Relaxed crystal structures

Li3CdZn2Sb3 (Imm2), relaxed in r2SCAN:
{"group": "Imm2", "cell": {"a": 4.569, "b": 13.692, "c": 6.446}, "sites": [["Li", "2a", 0, 0, 0.5], ["Li", "4d", 0, 0.3384, 0.4832], ["Cd", "2a", 0, 0, -0.0097], ["Zn", "4d", 0, 0.3312, -0.0111], ["Sb", "2b", 0, 0.5, 0.7602], ["Sb", "4d", 0, 0.1733, 0.7298]]}

NaLiZn2Sb2 (I-42d), relaxed in r2SCAN:
{"group": "I-42d", "cell": {"a": 6.398, "c": 12.764}, "sites": [["Li", "4a", 0, 0, 0], ["Na", "4b", 0, 0, 0.5], ["Zn", "8d", 0.2393, 0.25, 0.125], ["Sb", "8c", 0, 0, 0.2493]]}

NaLi2Zn3Sb3 (P3m1), relaxed in r2SCAN:
{"group": "P3m1", "cell": {"a": 4.478, "c": 11.038}, "sites": [["Na", "1b", "1/3", "2/3", 0.088], ["Li", "1c", "2/3", "1/3", 0.4136], ["Li", "1a", 0, 0, 0.7439], ["Zn", "1a", 0, 0, -0.0107], ["Zn", "1b", "1/3", "2/3", 0.342], ["Zn", "1c", "2/3", "1/3", 0.6641], ["Sb", "1a", 0, 0, 0.2556], ["Sb", "1b", "1/3", "2/3", 0.5852], ["Sb", "1c", "2/3", "1/3", 0.9096]]}
